Relaxed structures: R-3m Pt2Te3(0001) on F-43m BeTe(110)

10 cells of Pt2Te3(0001) on 6 of BeTe(110), with [10-10] along [1-1-2]; the film is strained by −0.5% and −2.6% in the plane and +2.6% along its normal. The learned potential PET-MAD placed the film on the substrate, for up to three pairs of terminations. DFT then relaxed up to 6 Å on each side of the interface, with the rest of the substrate held and the rest of the film rigid, and the same atoms of each slab alone.

The interface (60 Be, 40 Pt and 120 Te atoms), relaxed in r2SCAN+rVV10:
220
Lattice="3.9915 5.6448 0 -15.966 11.2897 0 0 0 50.4" pbc="T T F"
Te 0.005 1.301 6.816
Te -7.978 6.946 6.816
Te -3.986 6.946 6.816
Te 0.005 6.946 6.816
Te -11.969 12.591 6.816
Te -7.978 12.591 6.816
Be -1.99 2.413 7.457
Be -9.974 8.058 7.457
Be -5.982 8.058 7.457
Be -1.99 8.058 7.457
Be -13.965 13.702 7.457
Be -9.974 13.702 7.457
Be 0.002 0.013 8.898
Be -7.981 5.658 8.898
Be -3.989 5.658 8.898
Be 0.002 5.658 8.898
Be -11.972 11.303 8.898
Be -7.981 11.303 8.898
Te -5.985 4.237 8.98
Te -1.993 4.237 8.98
Te 1.998 4.237 8.98
Te -13.968 9.882 8.98
Te -9.976 9.882 8.98
Te -5.985 9.882 8.98
Te 0.002 1.399 10.945
Te -7.981 7.044 10.945
Te -3.989 7.044 10.945
Te 0.002 7.044 10.945
Te -11.972 12.689 10.945
Te -7.981 12.689 10.945
Be -1.994 2.812 10.971
Be -9.977 8.457 10.971
Be -5.985 8.457 10.971
Be -1.994 8.457 10.971
Be -13.968 14.102 10.971
Be -9.977 14.102 10.971
Be 0 0 12.941
Te -5.987 4.234 12.941
Te -1.996 4.234 12.941
Te 1.996 4.234 12.941
Be -7.983 5.645 12.941
Be -3.991 5.645 12.941
Be 0 5.645 12.941
Te -13.97 9.879 12.941
Te -9.979 9.879 12.941
Te -5.987 9.879 12.941
Be -11.974 11.29 12.941
Be -7.983 11.29 12.941
Te 0 1.411 14.937
Be -1.996 2.822 14.937
Be 1.996 2.822 14.937
Te -7.983 7.056 14.937
Te -3.991 7.056 14.937
Te 0 7.056 14.937
Be -9.979 8.467 14.937
Be -5.987 8.467 14.937
Be -1.996 8.467 14.937
Te -11.974 12.701 14.937
Te -7.983 12.701 14.937
Be -9.979 14.112 14.937
Be 0 0 16.933
Te -5.987 4.234 16.933
Te -1.996 4.234 16.933
Te 1.996 4.234 16.933
Be -7.983 5.645 16.933
Be -3.991 5.645 16.933
Be 0 5.645 16.933
Te -13.97 9.879 16.933
Te -9.979 9.879 16.933
Te -5.987 9.879 16.933
Be -11.974 11.29 16.933
Be -7.983 11.29 16.933
Te 0 1.411 18.928
Be -1.996 2.822 18.928
Be 1.996 2.822 18.928
Te -7.983 7.056 18.928
Te -3.991 7.056 18.928
Te 0 7.056 18.928
Be -9.979 8.467 18.928
Be -5.987 8.467 18.928
Be -1.996 8.467 18.928
Te -11.974 12.701 18.928
Te -7.983 12.701 18.928
Be -9.979 14.112 18.928
Te -1.997 4.223 20.924
Te 1.988 4.224 20.918
Be -3.987 5.642 20.902
Be -0.003 5.642 20.905
Te -9.982 9.873 20.906
Te -5.989 9.869 20.924
Te -1.992 9.873 20.919
Be -11.978 11.284 20.902
Be -7.984 11.284 20.9
Be -3.988 11.281 20.9
Te -9.982 15.512 20.928
Be -11.979 16.924 20.901
Te -0.013 1.414 22.891
Be 1.976 2.828 22.936
Te -7.981 7.063 22.889
Te -3.983 7.08 22.887
Te -0.003 7.069 22.898
Be -9.977 8.47 22.907
Be -1.988 8.488 22.945
Te -11.987 12.717 22.892
Te -7.986 12.715 22.892
Be -1.998 2.833 22.951
Be -5.984 8.476 22.95
Be -9.988 14.124 22.962
Be -3.978 5.286 24.429
Be -11.992 10.915 24.427
Be -7.965 10.903 24.419
Be -3.986 10.908 24.433
Be -11.999 16.55 24.434
Be -0.012 5.276 24.45
Te -2.002 4.129 25.024
Te 1.969 4.113 25.009
Te -9.979 9.776 24.957
Te -5.976 9.762 25.029
Te -1.973 9.794 25.011
Te -9.999 15.433 25.034
Te -0.402 2.79 28.438
Te -3.666 5.098 28.434
Te -0.039 6.766 28.39
Te -6.861 7.34 28.504
Te -3.289 9.032 28.487
Te -13.172 11.858 28.522
Te -12.749 15.813 28.509
Te -10.001 9.608 28.626
Te -6.45 11.316 28.572
Te -9.583 13.52 28.562
Pt -2.707 2.992 29.811
Pt 0.895 4.693 29.839
Pt -2.315 6.939 29.844
Pt 0.501 0.75 29.922
Pt -5.916 5.242 29.885
Pt -5.519 9.195 29.934
Pt -11.873 13.728 29.945
Pt -9.096 7.506 29.99
Pt -12.285 9.774 29.977
Pt -8.693 11.467 30.025
Te -1.385 4.854 31.219
Te 2.193 6.577 31.248
Te -0.973 8.798 31.238
Te 1.805 2.645 31.299
Te -4.567 7.099 31.278
Te -4.168 11.046 31.331
Te -10.573 15.611 31.347
Te -7.758 9.368 31.385
Te -10.979 11.657 31.378
Te -7.367 13.348 31.395
Te -0.489 2.745 34.027
Te 3.104 4.439 34.027
Te -3.682 5.003 34.027
Te -0.089 6.697 34.027
Te -6.875 7.261 34.027
Te -3.283 8.955 34.027
Te -10.068 9.519 34.027
Te -6.476 11.213 34.027
Te -13.261 11.777 34.027
Te -9.669 13.47 34.027
Pt 0.431 0.658 35.275
Pt -2.762 2.916 35.275
Pt 0.83 4.61 35.275
Pt -5.956 5.174 35.275
Pt -2.363 6.868 35.275
Pt -9.149 7.432 35.275
Pt -5.556 9.126 35.275
Pt -12.342 9.69 35.275
Pt -8.75 11.384 35.275
Pt -11.943 13.642 35.275
Pt 1.755 2.532 36.769
Pt -1.438 4.79 36.769
Pt 2.154 6.483 36.769
Pt -4.632 7.048 36.769
Pt -1.039 8.741 36.769
Pt -7.825 9.306 36.769
Pt -4.232 10.999 36.769
Pt -11.018 11.563 36.769
Pt -7.426 13.257 36.769
Pt -10.619 15.515 36.769
Te -0.518 2.705 38.015
Te 3.074 4.399 38.015
Te -3.711 4.963 38.015
Te -0.119 6.656 38.015
Te -6.904 7.221 38.015
Te -3.312 8.914 38.015
Te -10.098 9.479 38.015
Te -6.505 11.172 38.015
Te -13.291 11.737 38.015
Te -9.698 13.43 38.015
Te 0.408 0.619 40.755
Te -2.786 2.877 40.755
Te 0.807 4.57 40.755
Te -5.979 5.135 40.755
Te -2.386 6.828 40.755
Te -9.172 7.393 40.755
Te -5.58 9.086 40.755
Te -12.365 9.651 40.755
Te -8.773 11.344 40.755
Te -11.966 13.602 40.755
Pt 1.729 2.486 42.164
Pt -1.464 4.744 42.164
Pt 2.128 6.438 42.164
Pt -4.658 7.002 42.164
Pt -1.065 8.696 42.164
Pt -7.851 9.26 42.164
Pt -4.258 10.954 42.164
Pt -11.044 11.518 42.164
Pt -7.452 13.212 42.164
Pt -10.645 15.47 42.164
Te -0.543 2.659 43.596
Te 3.049 4.352 43.596
Te -3.736 4.917 43.596
Te -0.144 6.61 43.596
Te -6.929 7.175 43.596
Te -3.337 8.868 43.596
Te -10.122 9.432 43.596
Te -6.53 11.126 43.596
Te -13.316 11.691 43.596
Te -9.723 13.384 43.596

The strained slab of R-3m Pt2Te3(0001) alone (40 Pt and 60 Te atoms), relaxed in r2SCAN+rVV10:
100
Lattice="3.9915 5.6448 0 -15.966 11.2897 0 0 0 28.8" pbc="T T F"
Te -0.426 2.836 6.862
Te 3.166 4.529 6.862
Te -3.619 5.094 6.862
Te -0.027 6.787 6.862
Te -6.812 7.352 6.862
Te -3.22 9.045 6.862
Te -10.006 9.61 6.862
Te -6.413 11.303 6.862
Te -13.199 11.868 6.862
Te -9.606 13.561 6.862
Pt 0.495 0.751 8.28
Pt -2.698 3.009 8.28
Pt 0.894 4.702 8.28
Pt -5.892 5.267 8.28
Pt -2.299 6.96 8.28
Pt -9.085 7.525 8.28
Pt -5.492 9.218 8.28
Pt -12.278 9.783 8.28
Pt -8.686 11.476 8.28
Pt -11.879 13.734 8.28
Te 1.819 2.623 9.675
Te -1.374 4.881 9.675
Te 2.218 6.575 9.675
Te -4.568 7.139 9.675
Te -0.975 8.833 9.675
Te -7.761 9.397 9.675
Te -4.168 11.091 9.675
Te -10.954 11.655 9.675
Te -7.362 13.348 9.675
Te -10.555 15.606 9.675
Te -0.466 2.785 12.406
Te 3.126 4.478 12.406
Te -3.659 5.043 12.406
Te -0.067 6.736 12.406
Te -6.853 7.3 12.406
Te -3.26 8.994 12.406
Te -10.046 9.558 12.406
Te -6.453 11.252 12.406
Te -13.239 11.816 12.406
Te -9.647 13.51 12.406
Pt 0.453 0.698 13.654
Pt -2.74 2.956 13.654
Pt 0.852 4.649 13.654
Pt -5.933 5.213 13.654
Pt -2.341 6.907 13.654
Pt -9.126 7.471 13.654
Pt -5.534 9.165 13.654
Pt -12.32 9.729 13.654
Pt -8.727 11.423 13.654
Pt -11.92 13.681 13.654
Pt 1.777 2.571 15.148
Pt -1.416 4.829 15.148
Pt 2.176 6.522 15.148
Pt -4.609 7.087 15.148
Pt -1.017 8.78 15.148
Pt -7.802 9.345 15.148
Pt -4.21 11.038 15.148
Pt -10.996 11.603 15.148
Pt -7.403 13.296 15.148
Pt -10.596 15.554 15.148
Te -0.496 2.744 16.393
Te 3.097 4.438 16.393
Te -3.689 5.002 16.393
Te -0.096 6.696 16.393
Te -6.882 7.26 16.393
Te -3.29 8.954 16.393
Te -10.075 9.518 16.393
Te -6.483 11.212 16.393
Te -13.268 11.776 16.393
Te -9.676 13.47 16.393
Te 0.43 0.658 19.134
Te -2.763 2.916 19.134
Te 0.829 4.61 19.134
Te -5.956 5.174 19.134
Te -2.364 6.868 19.134
Te -9.15 7.432 19.134
Te -5.557 9.126 19.134
Te -12.343 9.69 19.134
Te -8.75 11.383 19.134
Te -11.944 13.641 19.134
Pt 1.751 2.526 20.543
Pt -1.442 4.784 20.543
Pt 2.15 6.477 20.543
Pt -4.635 7.042 20.543
Pt -1.043 8.735 20.543
Pt -7.828 9.3 20.543
Pt -4.236 10.993 20.543
Pt -11.022 11.557 20.543
Pt -7.429 13.251 20.543
Pt -10.623 15.509 20.543
Te -0.52 2.698 21.975
Te 3.072 4.391 21.975
Te -3.714 4.956 21.975
Te -0.121 6.649 21.975
Te -6.907 7.214 21.975
Te -3.314 8.907 21.975
Te -10.1 9.472 21.975
Te -6.508 11.165 21.975
Te -13.293 11.73 21.975
Te -9.701 13.423 21.975
